Relaxed structures: Fm-3m NaBr(100) on Fd-3m CoAl2O4(100)

2 cells of NaBr(100) on 1 of CoAl2O4(100), with [010] along [011]; the film is strained by −3.1% and −3.1% in the plane and +1.3% along its normal. The learned potential PET-MAD placed the film on the substrate, for up to three pairs of terminations. DFT then relaxed up to 6 Å on each side of the interface, with the rest of the substrate held and the rest of the film rigid, and the same atoms of each slab alone.

The interface (18 Al, 14 Br, 9 Co, 14 Na and 36 O atoms), relaxed in r2SCAN+rVV10:
91
Lattice="5.7049 0 0 0 5.7049 0 0 0 51.84" pbc="T T F"
O 1.215 5.287 6.561
O 4.208 3.502 7.051
Al 5.591 4.462 7.14
Co 2.369 5.655 7.95
Al 4.192 2.875 8.773
O 5.655 1.711 8.86
O 0.076 4.184 8.914
O 2.759 1.579 8.982
O 2.737 4.114 9.138
Al 1.321 2.836 9.201
Co 5.692 0.146 9.981
O 4.084 2.843 10.843
Al 2.868 1.418 11.003
O 1.577 2.819 10.988
Al 2.855 4.276 11.003
O 1.582 0.011 11.111
O 4.117 0.002 11.101
Co 5.626 2.852 12.019
O 2.852 1.263 12.9
O 2.852 4.442 12.9
Al 1.426 0 13.015
Al 4.279 0 13.015
O 0 1.263 13.131
O 0 4.442 13.131
Co 2.852 2.852 14.024
O 1.263 0 14.917
O 4.442 0 14.917
Al 0 1.426 15.032
Al 0 4.279 15.032
O 1.263 2.852 15.148
O 4.442 2.852 15.148
Co 2.852 0 16.041
O 0 1.59 16.934
O 0 4.115 16.934
Al 1.426 2.852 17.049
Al 4.279 2.852 17.049
O 2.852 1.59 17.165
O 2.852 4.115 17.165
Co 0 0 18.058
O 1.59 2.852 18.951
O 4.115 2.852 18.951
Al 2.852 1.426 19.066
Al 2.852 4.279 19.066
O 1.59 0 19.182
O 4.115 0 19.182
Co 0.002 2.772 20.071
O 2.848 1.267 20.985
O 2.845 4.436 20.972
Al 1.428 0.01 21.077
Al 4.271 0.005 21.083
O 0.004 4.433 21.097
O 5.7 1.223 21.25
Co 2.775 2.852 22.149
Al 0.012 4.166 22.886
O 1.264 5.609 23.049
O 4.437 5.591 22.974
O 1.163 2.819 23.166
Al 0.027 1.353 23.277
O 4.419 2.874 23.251
Co 2.868 5.205 24.077
O 5.315 1.368 25.04
Al 4.162 2.636 25.069
O 3.148 3.964 25.386
Na 0.054 0.905 27.147
Br 2.857 1.22 27.116
Br 5.647 3.813 27.335
Na 2.735 4.097 27.52
Br 5.684 1.027 30.237
Na 2.835 1.108 30.264
Na 5.645 3.875 30.283
Br 2.797 3.951 30.359
Br 2.808 1.063 33.277
Na 5.66 1.063 33.277
Na 2.808 3.915 33.277
Br 5.66 3.915 33.277
Na 2.808 1.063 36.261
Br 5.66 1.063 36.261
Br 2.808 3.915 36.261
Na 5.66 3.915 36.261
Br 2.808 1.063 39.246
Na 5.66 1.063 39.246
Na 2.808 3.915 39.246
Br 5.66 3.915 39.246
Br 5.667 1.063 42.21
Br 2.815 3.916 42.21
Na 2.818 1.067 42.25
Na 5.67 3.919 42.25
Na 5.667 1.064 45.137
Na 2.814 3.916 45.137
Br 2.814 1.062 45.289
Br 5.667 3.915 45.289

The strained slab of Fm-3m NaBr(100) alone (14 Br and 14 Na atoms), relaxed in r2SCAN+rVV10:
28
Lattice="5.7049 0 0 0 5.7049 0 0 0 32" pbc="T T F"
Br 2.803 1.06 6.981
Br 5.659 3.927 6.976
Na 5.651 1.078 7.127
Na 2.807 3.916 7.15
Na 2.807 1.062 9.997
Br 5.657 1.064 10.049
Na 5.659 3.914 9.999
Br 2.808 3.911 10.054
Br 2.803 1.061 13.012
Na 5.655 1.061 13.012
Na 2.803 3.913 13.012
Br 5.655 3.913 13.012
Na 2.803 1.061 15.997
Br 5.655 1.061 15.997
Br 2.803 3.913 15.997
Na 5.655 3.913 15.997
Br 2.803 1.061 18.981
Na 5.655 1.061 18.981
Na 2.803 3.913 18.981
Br 5.655 3.913 18.981
Br 5.662 1.062 21.945
Br 2.809 3.914 21.945
Na 2.813 1.065 21.985
Na 5.665 3.917 21.985
Na 5.661 1.062 24.872
Na 2.809 3.914 24.872
Br 2.809 1.06 25.024
Br 5.662 3.913 25.024

The interface (18 Al, 14 Br, 9 Co, 14 Na and 36 O atoms), relaxed in r2SCAN+rVV10:
91
Lattice="5.7049 0 0 0 5.7049 0 0 0 53.76" pbc="T T F"
O 1.255 5.503 7.455
O 4.094 4.053 7.974
Al 5.629 4.783 8.121
Co 2.711 5.496 8.614
O 5.605 1.723 9.63
Al 4.186 2.963 9.668
O 2.789 1.593 9.783
O 0.092 4.169 9.797
Al 1.334 2.791 10.019
O 2.704 4.104 10.033
Co 5.703 0.186 10.839
O 4.093 2.849 11.689
Al 2.878 1.41 11.828
O 1.567 2.779 11.828
O 4.118 0 11.948
Al 2.834 4.267 11.866
O 1.576 0.01 11.96
Co 5.631 2.852 12.87
O 2.852 1.263 13.748
O 2.852 4.442 13.748
Al 1.426 0 13.864
Al 4.279 0 13.864
O 0 1.263 13.979
O 0 4.442 13.979
Co 2.852 2.852 14.872
O 1.263 0 15.765
O 4.442 0 15.765
Al 0 1.426 15.881
Al 0 4.279 15.881
O 1.263 2.852 15.996
O 4.442 2.852 15.996
Co 2.852 0 16.889
O 0 1.59 17.782
O 0 4.115 17.782
Al 1.426 2.852 17.898
Al 4.279 2.852 17.898
O 2.852 1.59 18.013
O 2.852 4.115 18.013
Co 0 0 18.906
O 1.59 2.852 19.799
O 4.115 2.852 19.799
Al 2.852 1.426 19.915
Al 2.852 4.279 19.915
O 1.59 0 20.03
O 4.115 0 20.03
Co 0.003 2.879 20.905
O 2.848 1.276 21.828
O 2.849 4.429 21.837
Al 4.263 0.016 21.932
Al 1.439 5.691 21.942
O 0.016 1.261 21.982
O 5.678 4.463 22.03
Co 2.784 2.848 23.026
O 4.462 0.057 23.811
Al 0.053 1.469 23.808
O 1.248 0.016 23.909
Al 5.658 4.302 23.909
O 1.124 2.922 23.974
O 4.453 2.773 24.192
Co 2.904 0.084 25.16
Al 3.708 2.876 25.87
O 2.515 1.686 26.051
O 4.007 4.531 26.093
Br 4.933 2.013 27.929
Na 4.623 4.894 28.234
Na 1.985 1.811 28.252
Br 1.76 4.713 28.485
Br 1.847 1.942 31.294
Na 4.702 1.992 31.333
Na 1.802 4.795 31.331
Br 4.656 4.84 31.294
Na 1.82 1.969 34.296
Br 4.672 1.969 34.296
Br 1.82 4.821 34.296
Na 4.672 4.821 34.296
Br 1.82 1.969 37.28
Na 4.672 1.969 37.28
Na 1.82 4.821 37.28
Br 4.672 4.821 37.28
Na 1.82 1.969 40.264
Br 4.672 1.969 40.264
Br 1.82 4.821 40.264
Na 4.672 4.821 40.264
Br 1.827 1.97 43.228
Br 4.679 4.822 43.228
Na 4.682 1.973 43.269
Na 1.83 4.825 43.269
Na 1.826 1.97 46.155
Na 4.679 4.822 46.155
Br 4.679 1.968 46.307
Br 1.826 4.821 46.307
